Relaxed structures: PbSnO3/Sr0.5Ca0.5SnO3 on Sr0.5Ca0.5Zr0.25Sn0.75O3(001)

Each layer is strained to the substrate's lattice, and an alloy is one ordered cell. In a superlattice, the layers' middles were held while the interfaces relaxed.

Bulk PbSnO3, strained in its (001) plane, started from a⁻a⁻c⁺ tilts (PbSnO3), relaxed in r2SCAN:
{"group": "Pnma", "cell": {"a": 5.679, "b": 8.268, "c": 5.679}, "sites": [["O", "4c", 0.007, 0.25, 0.0555], ["O", "8d", 0.2096, 0.0254, 0.709], ["Pb", "4c", 0.0177, 0.75, 0.5019], ["Sn", "4a", 0, 0, 0]]}

Bulk PbSnO3, strained in its (001) plane, started from a⁻a⁻c⁻ tilts (PbSnO3), relaxed in r2SCAN:
{"group": "C2/c", "cell": {"a": 10.012, "b": 5.679, "c": 5.679, "beta": 124.1}, "sites": [["O", "4e", 0, 0.292, 0.25], ["O", "8f", 0.236, 0.0467, 0.1897], ["Pb", "4e", 0, 0.261, 0.75], ["Sn", "4d", 0.25, 0.25, 0.5]]}

Bulk Sr0.5Ca0.5SnO3, strained in its (001) plane, started from a⁻a⁻c⁺ tilts (Sr0.5Ca0.5SnO3), relaxed in r2SCAN:
{"group": "P2_1/m", "cell": {"a": 5.679, "b": 7.99, "c": 5.679, "beta": 90.0}, "sites": [["Ca", "2e", 0.0086, 0.25, 0.5406], ["O", "2e", 0.0747, 0.75, 0.0427], ["O", "2e", 0.4062, 0.75, 0.5085], ["O", "4f", 0.2044, 0.0507, 0.2949], ["O", "4f", 0.2911, 0.0373, 0.79], ["Sn", "2a", 0, 0, 0], ["Sn", "2d", 0.5, 0, 0.5], ["Sr", "2e", 0.4938, 0.25, 0.0357]]}

Bulk Sr0.5Ca0.5SnO3, strained in its (001) plane, started from a⁻a⁻c⁻ tilts (Sr0.5Ca0.5SnO3), relaxed in r2SCAN:
{"group": "Pmma", "cell": {"a": 7.988, "b": 5.679, "c": 5.679}, "sites": [["Ca", "2f", 0.25, 0.5, 0.0187], ["O", "2e", 0.25, 0, 0.9174], ["O", "2f", 0.25, 0.5, 0.6014], ["O", "8l", 0.052, 0.254, 0.2467], ["Sn", "2a", 0, 0, 0], ["Sn", "2d", 0, 0.5, 0.5], ["Sr", "2e", 0.25, 0, 0.4898]]}

A superlattice of the two layers (6 Ca, 72 O, 11 Pb, 24 Sn and 7 Sr atoms), relaxed in r2SCAN:
120
Lattice="5.679 0 0 0 5.679 0 0 0 48.7062" pbc="T T T"
Sn 5.675 0.012 0.01
Sn 2.839 2.847 0.006
O 3.993 1.16 0.251
O 4.502 4.016 0.282
O 0.341 0.037 2.066
O 2.501 2.825 2.067
Pb 5.664 2.774 2.066
Pb 2.863 5.604 2.088
O 4.038 1.196 3.913
O 4.479 4.041 3.896
Sn 0.008 0.001 4.135
Sn 2.834 2.835 4.134
O 1.208 1.626 4.387
O 1.639 4.469 4.364
Pb 2.843 0.09 6.204
O 3.16 2.811 6.201
Pb 5.673 2.934 6.208
O 5.361 5.636 6.201
O 1.187 1.649 8.058
O 1.653 4.489 8.058
Sn 0 0 8.268
Sn 2.84 2.84 8.268
O 4.026 1.19 8.479
O 4.492 4.03 8.479
O 0.315 0.039 10.336
Pb 0.011 2.739 10.336
O 2.524 2.879 10.336
Pb 2.829 5.578 10.336
O 4.026 1.19 12.192
O 4.492 4.03 12.192
Sn 0 0 12.403
Sn 2.84 2.84 12.403
O 1.187 1.649 12.613
O 1.653 4.489 12.613
Pb 2.85 0.101 14.47
O 3.155 2.8 14.47
Pb 5.668 2.94 14.47
O 5.364 5.64 14.47
O 1.19 1.646 16.308
O 1.646 4.482 16.314
Sn 0.004 0.001 16.534
Sn 2.835 2.842 16.533
O 4.034 1.198 16.747
O 4.492 4.03 16.753
O 0.322 0.052 18.595
Pb 5.673 2.746 18.575
O 2.511 2.838 18.593
Pb 2.842 5.61 18.611
O 4.467 4.053 20.384
O 4.03 1.196 20.45
Sn 2.84 2.853 20.651
Sn 5.674 5.672 20.657
O 1.236 1.6 20.939
O 1.644 4.483 20.889
Sr 2.801 0.162 22.685
O 3.196 2.8 22.704
Pb 0.013 2.918 22.708
O 5.316 5.623 22.706
O 1.219 1.619 24.43
O 1.691 4.513 24.488
Sn 0.008 5.656 24.742
Sn 2.839 2.839 24.752
O 4.06 1.214 25.016
O 4.511 4.011 25.134
O 0.407 0.225 26.747
O 2.318 2.887 26.747
Sr 2.869 5.498 26.73
Ca 5.637 2.595 26.753
O 4.519 4.001 28.332
O 4.026 1.194 28.441
Sn 2.842 2.844 28.74
Sn 5.676 5.675 28.739
O 1.654 4.487 29.038
O 1.158 1.676 29.132
Sr 2.804 0.205 30.731
O 3.374 2.79 30.733
Ca 0.049 3.069 30.732
O 5.252 5.435 30.733
O 1.161 1.675 32.321
O 1.653 4.486 32.428
Sn 0 0 32.726
Sn 2.84 2.84 32.726
O 4.026 1.193 33.024
O 4.518 4.004 33.131
O 0.424 0.242 34.723
Ca 5.63 2.609 34.723
O 2.307 2.888 34.723
Sr 2.875 5.476 34.723
O 4.518 4.004 36.316
O 4.026 1.193 36.423
Sn 0 0 36.721
Sn 2.84 2.84 36.721
O 1.653 4.486 37.019
O 1.161 1.675 37.126
Sr 2.804 0.203 38.719
O 3.372 2.791 38.719
Ca 0.049 3.07 38.719
O 5.255 5.437 38.719
O 1.16 1.674 40.309
O 1.652 4.486 40.418
Sn 5.678 0.001 40.716
Sn 2.838 2.839 40.716
O 4.023 1.192 41.013
O 4.517 4.005 41.124
O 0.422 0.245 42.713
Ca 5.627 2.612 42.719
O 2.304 2.888 42.713
Sr 2.873 5.474 42.715
O 4.517 4.003 44.321
O 4.019 1.191 44.414
Sn 0 0.005 44.711
Sn 2.832 2.836 44.712
O 1.653 4.49 45.004
O 1.153 1.681 45.119
Sr 2.807 0.182 46.718
O 3.35 2.786 46.71
Ca 0.033 3.079 46.713
O 5.273 5.463 46.708
O 1.172 1.657 48.341
O 1.61 4.446 48.415
